Relaxed surfaces of BaLiSb (P63/mmc)

Miller indices refer to the conventional cell with roughly a = 4.9 Å, c = 9.0 Å. A slab's termination, or an adsorbate's site, needn't be the most stable one. Unless it was free, the lattice is the bulk crystal's, which may come from another functional.

A (10-11) slab (16 Ba, 16 Li and 16 Sb atoms), relaxed in r2SCAN+rVV10 with the first 18 atoms held:
48
Lattice="9.8092 0 0 2.4523 10.051 0 0 0 31.1983" pbc="T T F"
Sb 4.905 4.995 13.354
Sb 9.809 4.995 13.354
Ba 2.452 2.333 13.674
Ba 7.357 2.333 13.674
Sb 2.452 9.722 13.995
Sb 7.357 9.722 13.995
Li 4.905 9.123 15.278
Li 9.809 9.123 15.278
Ba 2.452 6.461 15.599
Ba 7.357 6.461 15.599
Li 4.905 3.799 15.92
Li 9.809 3.799 15.92
Sb 2.452 3.2 17.203
Sb 7.357 3.2 17.203
Ba 4.905 0.538 17.524
Ba 9.809 0.538 17.524
Sb 4.905 7.927 17.845
Sb 9.809 7.927 17.845
Ba 0.039 0.146 8.264
Li 5.031 7.32 8.423
Li 9.633 7.453 8.442
Sb 2.445 6.936 9.366
Sb 7.334 6.741 9.607
Ba 4.945 4.009 9.857
Ba 9.788 4.194 9.91
Sb 7.452 1.517 10.154
Sb 2.37 1.582 10.186
Li 4.902 0.617 10.978
Li 9.813 0.985 11.562
Ba 4.909 8.292 11.79
Ba 9.801 8.299 11.806
Li 2.471 5.602 12.029
Li 7.341 5.596 12.115
Li 2.468 7.326 19.083
Li 7.338 7.32 19.169
Ba 4.9 4.63 19.408
Ba 9.817 4.623 19.392
Li 7.353 1.887 19.637
Li 2.454 2.254 20.221
Sb 4.986 1.29 21.013
Sb 9.714 1.354 21.044
Ba 9.83 8.728 21.288
Ba 4.864 8.913 21.341
Sb 2.475 6.181 21.591
Sb 7.364 5.986 21.832
Li 9.985 5.47 22.756
Li 4.778 5.603 22.776
Ba 7.318 2.725 22.934

A (11-24) slab (14 Ba, 14 Li and 14 Sb atoms), relaxed in r2SCAN+rVV10:
42
Lattice="8.495 0 0 0 13.3866 0 0 0 25.8125" pbc="T T F"
Ba 0.215 0.117 7.94
Ba 8.28 6.811 7.94
Sb 7.235 3.504 8.107
Sb 1.26 10.197 8.107
Li 1.364 3.326 8.263
Li 7.131 10.019 8.263
Li 5.67 1.539 9.364
Li 2.825 8.233 9.364
Ba 4.411 4.833 9.6
Ba 4.083 11.526 9.6
Sb 2.867 1.563 9.653
Sb 5.628 8.256 9.653
Sb 1.461 6.348 11.059
Li 7.111 6.306 11.131
Li 1.384 12.999 11.131
Sb 7.034 13.041 11.059
Ba 8.49 3.022 11.353
Ba 0.005 9.715 11.353
Ba 4.247 1.302 12.906
Li 2.83 4.649 12.906
Sb 5.659 4.649 12.906
Ba 4.247 7.996 12.906
Sb 2.836 11.342 12.906
Li 5.665 11.342 12.906
Ba 8.49 6.276 14.46
Ba 0.005 12.97 14.46
Li 7.111 2.993 14.681
Li 1.384 9.686 14.681
Sb 1.461 2.95 14.754
Sb 7.034 9.644 14.754
Sb 5.628 1.042 16.159
Ba 4.411 4.465 16.213
Sb 2.867 7.736 16.159
Ba 4.083 11.159 16.213
Li 2.825 1.066 16.448
Li 5.67 7.759 16.448
Li 1.364 5.972 17.55
Li 7.131 12.666 17.55
Sb 7.235 5.794 17.706
Sb 1.26 12.487 17.706
Ba 8.28 2.488 17.873
Ba 0.215 9.181 17.873
